Relaxed surfaces of Y2Si2O7 (P-1)

Miller indices refer to the conventional cell with roughly a = 6.5 Å, b = 6.6 Å, c = 13.8 Å, alpha = 74.8°, beta = 76.1°, gamma = 84.8°. A slab's termination, or an adsorbate's site, needn't be the most stable one. Unless it was free, the lattice is the bulk crystal's, which may come from another functional.

A (001) slab (28 O, 8 Si and 8 Y atoms), relaxed in r2SCAN+rVV10:
44
Lattice="6.5521 0 0 0.4574 6.5959 0 0 0 26.207" pbc="T T F"
O 3.785 0.471 7.842
O 1.867 4.858 7.851
O 0.724 2.332 8.188
O 5.35 4.48 8.158
Y 1.598 0.245 8.644
Y 5.049 2.358 8.555
Si 1.655 3.559 8.726
Si 5.02 5.923 8.729
O 2.993 2.758 9.256
O 5.818 0.207 9.355
O 3.848 5.643 9.917
O 1.165 4.092 10.26
O 5.397 2.883 10.831
O 1.529 0.445 10.886
Si 3.386 6.331 11.348
Si 6.587 3.835 11.415
Y 3.089 3.04 11.507
O 3.912 0.954 11.677
Y 6.152 0.738 11.96
O 6.052 5.174 12.096
O 3.296 5.125 12.41
O 0.846 2.85 12.451
O 1.173 0.605 13.797
O 3.623 2.881 13.756
O 4.969 0.556 14.111
Y 4.87 4.993 14.247
O 0.557 4.777 14.53
Y 1.381 2.691 14.7
Si 4.435 1.896 14.792
Si 1.541 5.996 14.859
O 2.94 5.286 15.321
O 5.624 2.848 15.376
O 3.304 1.639 15.947
O 0.621 0.088 16.29
O 5.204 5.523 16.852
O 1.477 2.973 16.951
Si 2.815 2.172 17.481
Si 6.459 6.404 17.478
Y 2.871 5.486 17.563
Y 5.972 3.373 17.652
O 5.672 1.251 18.049
O 3.745 3.399 18.019
O 2.603 0.872 18.356
O 0.684 5.26 18.365

A (102) slab (84 O, 24 Si and 24 Y atoms), relaxed in r2SCAN+rVV10:
132
Lattice="6.6118 0 0 2.1065 16.5715 0 0 0 30.8766" pbc="T T F"
O 4.539 13.675 7.421
O 7.235 13.76 8.031
O 1.636 0.982 8.182
Y 2.698 13.534 8.446
Si 5.716 14.048 8.442
O 4.453 1.399 8.617
O 2.19 5.258 8.577
Si 3.041 0.681 8.902
O 5.574 15.635 8.916
O 4.94 4.733 8.987
Y 6.4 0.822 9.341
O 2.214 8.788 9.391
Si 3.507 5.238 9.49
Y 6.979 4.792 9.611
O 2.819 11.841 9.819
O 5.276 13.415 9.931
O 2.885 15.24 9.869
O 4.875 9.246 10.122
O 3.858 6.744 10.17
Si 3.506 8.362 10.235
O 2.668 0.785 10.532
O 0.408 2.658 10.512
Y 7.143 8.807 10.715
O 2.936 4.51 10.903
O 7.043 11.065 10.903
O 7 6.615 11.02
Y 4.803 11.492 10.977
Si 1.759 11.956 11.052
O 7.454 16.083 11.122
O 7.973 13.534 11.163
Si 2.035 15.021 11.262
Y 5.296 15.327 11.268
O 2.876 8.342 11.781
Y 2.79 2.501 11.882
O 6.002 4.512 11.88
Si 6.268 2.881 11.979
O 4.877 2.18 12.108
O 2.694 11.56 12.331
Si 6.52 5.97 12.453
Y 3.214 6.16 12.499
O 3.151 15.138 12.46
O 4.859 10.069 12.719
O 5.245 13.096 12.766
O 7.297 9.01 13.035
O 0.782 2.471 13.083
O 5.303 6.712 13.192
O 2.956 0.58 13.278
O 1.199 5.69 13.35
Y 2.847 9.596 13.601
Si 6.061 9.766 13.726
O 3.248 4.13 13.771
O 7.658 13.584 13.938
Si 6.286 12.83 14.024
Y 3.161 13.252 13.988
O 7.6 16.497 13.975
Y 0.905 0.379 14.322
O 6.62 11.216 14.256
Si 4.145 0.611 14.398
O 3.12 7.362 14.55
O 4.497 2.136 15.029
Si 4.27 3.766 14.977
O 5.627 4.614 15.003
O 5.4 9.152 15.081
O 3.106 11.333 15.14
Y 1.236 4.398 15.236
O 5.328 13.071 15.346
O 3.258 14.867 15.531
Y 5.243 6.969 15.64
O 3.373 0.034 15.737
O 1.08 2.215 15.795
O 1.982 9.23 15.847
O 7.464 6.752 15.874
Si 2.21 7.6 15.9
O 3.359 4.005 16.326
Si 2.334 10.756 16.479
O 6.472 0.151 16.62
Y 5.575 10.987 16.554
O 7.598 11.441 16.902
O 7.54 14.354 16.938
Y 5.425 14.686 16.888
Si 2.3 15.108 16.852
O 3.231 7.236 17.105
Si 0.418 1.601 17.151
Y 3.633 1.77 17.275
O 5.28 5.676 17.526
O 3.524 10.786 17.598
O 1.177 4.654 17.684
O 5.794 2.356 17.842
O 5.698 8.895 17.794
O 3.342 14.842 18.11
O 1.621 1.298 18.157
Y 3.265 5.207 18.378
Si 6.571 5.396 18.423
O 5.435 12.8 18.416
O 5.892 16.377 18.545
O 1.603 9.186 18.769
Si 6.823 8.485 18.898
O 7.089 6.854 18.997
Y 3.689 8.865 18.995
O 3.603 3.025 19.096
Y 3.29 12.611 19.609
Si 6.551 12.916 19.615
O 7.225 14.404 19.713
O 7.744 11.855 19.754
Si 6.827 15.982 19.824
O 6.091 4.751 19.856
Y 3.783 16.446 19.899
O 6.048 0.302 19.974
O 3.544 6.857 19.974
Y 5.948 2.56 20.162
O 3.812 10.581 20.345
O 6.072 8.709 20.364
Si 2.973 3.005 20.641
O 2.621 4.622 20.707
O 1.604 2.12 20.755
O 3.31 14.523 20.946
O 5.701 12.698 21.007
O 5.767 16.097 21.057
Y 6.113 6.575 21.266
Si 2.973 6.128 21.387
O 4.266 2.579 21.486
Y 6.692 10.544 21.536
O 1.539 6.633 21.89
Si 3.439 10.686 21.975
O 3.012 12.303 21.961
O 4.289 6.109 22.3
O 2.026 9.967 22.259
Si 2.87 13.89 22.435
Y 5.888 14.403 22.43
O 4.843 10.384 22.695
O 7.963 14.178 22.846
O 4.047 14.263 23.456

A (102) slab (140 O, 40 Si and 40 Y atoms), relaxed in r2SCAN+rVV10:
220
Lattice="6.6118 0 0 2.1065 16.5715 0 0 0 40.6247" pbc="T T F"
O 4.463 13.758 7.382
O 7.177 13.818 7.96
O 1.598 1.076 8.271
Y 2.63 13.574 8.419
Si 5.661 14.105 8.387
O 2.227 5.173 8.584
O 4.416 1.449 8.707
O 5.527 15.678 8.909
Si 3.003 0.726 8.97
O 4.98 4.659 9.008
Y 6.359 0.858 9.416
O 2.224 8.733 9.378
Si 3.542 5.167 9.499
Y 7.016 4.75 9.632
O 2.817 11.833 9.745
O 2.831 15.274 9.848
O 5.251 13.427 9.865
O 4.888 9.2 10.041
O 3.89 6.688 10.145
Si 3.53 8.304 10.203
O 2.646 0.769 10.607
O 0.42 2.656 10.629
Y 7.144 8.786 10.678
O 7.052 11.052 10.827
O 2.962 4.466 10.925
Y 4.808 11.482 10.867
O 7.027 6.593 11.001
Si 1.772 11.936 10.994
O 7.975 13.513 11.086
O 7.41 16.058 11.164
Si 2.007 15.011 11.252
Y 5.264 15.276 11.251
O 2.935 8.283 11.762
O 5.946 4.538 11.916
Y 2.756 2.483 11.959
Si 6.236 2.915 12.066
O 4.859 2.181 12.176
O 2.715 11.553 12.272
Si 6.553 5.979 12.449
O 3.137 15.119 12.432
Y 3.278 6.115 12.504
O 4.912 10.055 12.575
O 5.239 13.164 12.675
O 7.366 9.064 12.99
O 0.735 2.552 13.208
O 5.363 6.767 13.184
O 1.238 5.666 13.325
O 2.883 0.653 13.417
Y 2.942 9.575 13.54
Si 6.094 9.809 13.619
O 3.235 4.094 13.845
Si 6.274 12.903 13.936
O 7.666 13.62 13.86
Y 3.162 13.296 13.95
O 6.561 11.285 14.145
O 7.537 16.485 14.069
Y 0.825 0.456 14.459
Si 4.104 0.641 14.496
O 3.168 7.328 14.528
O 5.381 9.199 14.949
Si 4.28 3.754 15.04
O 5.618 4.628 14.987
O 4.547 2.135 15.128
O 3.207 11.337 15.087
Y 1.22 4.368 15.238
O 5.322 13.181 15.252
Y 5.295 7.033 15.602
O 3.165 14.886 15.556
O 0.882 6.759 15.825
O 2.079 9.227 15.782
O 3.335 0.098 15.856
O 1.008 2.245 15.936
Si 2.243 7.591 15.858
O 3.375 3.958 16.403
Si 2.359 10.771 16.391
Y 5.549 11.037 16.404
O 7.583 11.437 16.649
O 6.475 0.174 16.752
Y 5.345 14.718 16.893
Si 2.253 15.111 16.923
O 3.232 7.228 17.092
O 7.461 14.424 17.072
Si 0.409 1.625 17.328
Y 3.668 1.751 17.424
O 5.302 5.673 17.413
O 5.678 8.887 17.601
O 3.518 10.839 17.559
O 1.206 4.688 17.704
O 5.779 2.366 18.034
O 3.321 14.741 18.12
O 5.484 12.793 18.236
O 1.656 1.306 18.277
Y 3.331 5.231 18.317
Si 6.548 5.406 18.382
O 1.566 9.171 18.642
O 5.792 16.333 18.71
Si 6.757 8.52 18.785
O 7.001 6.886 18.94
Y 3.671 8.887 18.861
O 8.002 12.108 19.178
O 3.597 3.016 19.349
Y 3.416 12.609 19.405
Si 6.64 12.838 19.406
O 5.946 4.782 19.77
O 6.047 0.272 19.902
O 3.73 6.898 19.91
Si 6.809 15.984 19.925
O 7.013 14.359 20.007
O 5.855 8.78 20.146
Y 3.742 16.558 20.146
Y 5.751 2.669 20.478
O 3.637 10.447 20.479
O 2.479 4.868 20.617
O 1.339 2.384 20.723
Si 2.683 3.244 20.699
O 5.763 12.329 20.715
O 3.547 14.445 20.855
Si 2.852 6.389 21.219
Y 6.077 6.618 21.22
O 5.896 16.211 21.275
O 1.491 7.119 21.446
O 2.492 12.341 21.684
Y 5.822 10.34 21.763
Si 2.735 10.707 21.84
O 3.701 2.894 21.914
O 1.315 10.057 21.982
Si 2.944 13.821 22.243
O 5.73 1.35 22.348
Y 6.162 13.996 22.308
O 4.009 6.434 22.389
O 6.171 4.487 22.504
O 1.607 0.29 22.591
O 8.287 14.539 22.921
O 3.814 10.34 23.024
O 5.975 8.388 23.066
Y 3.718 0.904 23.201
O 4.191 13.554 23.211
Si 0.366 1.031 23.297
O 6.261 11.999 23.532
O 2.032 4.803 23.553
Si 0.628 4.116 23.702
Y 4.147 4.51 23.732
O 0.911 2.482 23.873
O 1.91 7.791 23.976
Y 3.944 8.19 24.22
Si 7.134 8.456 24.234
O 6.117 15.269 24.222
O 6.378 0.411 24.688
O 4.051 2.558 24.768
O 7.413 10 24.842
Si 7.25 11.636 24.767
O 1.999 12.468 24.8
Y 4.198 12.194 25.023
O 6.328 4.341 25.069
O 4.171 6.046 25.373
Y 8.273 14.86 25.386
O 2.839 0.521 25.497
O 6.286 7.89 25.538
O 3.874 14.599 25.637
Si 5.213 15.473 25.584
O 4.112 10.028 25.676
Si 3.282 2.015 26.129
O 6.325 11.899 26.097
Y 6.562 2.2 26.165
O 2.932 7.942 26.48
O 1.955 2.743 26.555
Y 6.331 5.931 26.675
Si 3.218 6.324 26.689
O 1.827 5.607 26.765
O 6.258 15.133 26.779
Si 3.399 9.418 27.005
Y 6.55 9.653 27.084
O 4.504 2.003 27.208
O 8.255 13.562 27.3
O 0.04 0.104 27.417
O 4.129 12.46 27.44
O 2.127 10.163 27.635
O 4.254 6.063 27.95
O 4.58 9.172 28.05
Y 6.215 13.112 28.121
O 6.356 4.108 28.192
Si 2.94 13.248 28.176
O 2.527 0.475 28.449
O 6.778 7.674 28.352
Si 3.256 16.312 28.559
Y 4.631 0.172 28.666
O 3.546 14.689 28.709
O 6.557 10.944 28.862
Y 4.228 3.951 29.374
Si 0.874 4.216 29.373
O 2.083 3.17 29.461
O 1.518 5.714 29.538
Si 1.109 7.291 29.63
O 2.466 12.634 29.623
O 6.531 14.761 29.7
Y 4.685 7.745 29.757
O 2.44 8.175 29.798
Y 2.349 10.441 29.947
O 0.355 0 29.996
O 4.741 1.887 30.018
Si 5.963 10.924 30.421
O 5.603 12.539 30.479
O 4.605 10.027 30.584
O 6.662 3.954 30.776
O 4.242 5.8 30.759
O 6.676 7.395 30.88
Y 2.477 14.477 30.993
Si 5.951 14.06 31.126
Y 1.027 1.797 31.209
O 7.269 10.494 31.246
O 4.513 14.568 31.617
Si 4.384 1.929 31.654
O 3.965 3.549 31.715
O 2.97 1.206 31.917
O 7.266 14.054 32.041
Si 3.832 5.122 32.237
Y 6.863 5.654 32.206
O 5.788 1.58 32.353
O 2.316 5.409 32.665
O 5.029 5.469 33.243

A (101) slab (56 O, 16 Si and 16 Y atoms), relaxed in r2SCAN+rVV10 with the first 36 atoms held:
88
Lattice="6.6118 0 0 2.5598 13.1526 0 0 0 29.3728" pbc="T T F"
O 5.74 7.629 12.202
O 3.709 12.605 12.222
Si 6.775 3.67 12.645
Y 3.246 3.301 12.726
O 1.635 6.812 12.873
O 5.907 10.573 12.873
O 5.352 3.133 13.03
O 3.574 8.785 13.149
O 5.528 0.23 13.589
O 2.486 10.982 13.643
Si 2.84 12.623 13.637
Y 6.064 12.819 13.561
O 3.679 5.503 13.791
O 1.234 3.766 13.889
Y 5.741 8.855 14.301
Si 2.676 9.504 14.33
O 3.388 2.005 14.675
O 6.063 6.376 14.698
O 7.935 8.734 14.675
O 3.998 13.105 14.698
Si 4.71 5.607 15.043
Y 1.645 6.256 15.072
O 6.152 11.344 15.484
O 3.707 9.607 15.582
Si 4.546 2.488 15.736
O 4.901 4.128 15.73
O 5.91 1.728 15.784
Y 1.323 2.291 15.812
O 3.812 6.325 16.224
O 8.646 11.977 16.342
O 1.479 4.537 16.5
O 5.751 8.298 16.5
Y 4.141 11.809 16.646
Si 7.223 11.441 16.728
O 3.677 2.505 17.15
O 1.647 7.481 17.171
O 5.076 8.232 8.243
O 2.238 8.427 8.152
O 2.355 3.969 8.788
Si 3.61 7.918 8.825
O 5.158 4.197 9.069
Y 6.951 8.704 9.145
O 3.564 6.302 9.174
Si 3.664 4.68 9.403
O 2.935 0.397 9.484
Y 7.135 4.584 9.678
O 5.633 0.991 10.125
O 7.365 6.795 10.284
O 5.501 10.299 10.292
O 3.529 8.442 10.4
Si 4.145 0.564 10.529
Y 1.164 0.955 10.571
O 7.951 9.908 11.004
O 3.412 4.696 11.057
O 0.996 2.98 11.404
Si 6.605 10.71 11.38
O 6.913 12.296 11.389
Y 3.558 10.271 11.475
O 3.32 1.341 11.777
Y 3.641 6.79 11.809
O 6.486 5.128 11.893
Si 6.992 6.697 11.879
Si 7.006 8.413 17.493
O 7.512 9.983 17.48
O 1.506 0.617 17.596
Y 3.746 8.32 17.564
Y 3.828 4.839 17.898
O 7.085 2.815 17.984
Si 7.393 4.4 17.993
O 6.39 12.13 17.969
O 3.974 10.414 18.316
O 6.047 5.202 18.369
Y 3.662 1.002 18.802
Si 0.681 1.394 18.843
O 3.857 6.668 18.973
O 1.885 4.811 19.081
O 6.633 8.315 19.089
O 5.805 0.966 19.248
Y 6.863 10.527 19.695
O 1.892 1.561 19.889
Si 3.722 10.43 19.97
Y 7.047 6.406 20.227
O 3.822 8.808 20.199
O 2.229 10.913 20.304
Si 3.777 7.192 20.548
O 5.031 11.141 20.584
O 2.31 6.878 21.129
O 5.148 6.683 21.221
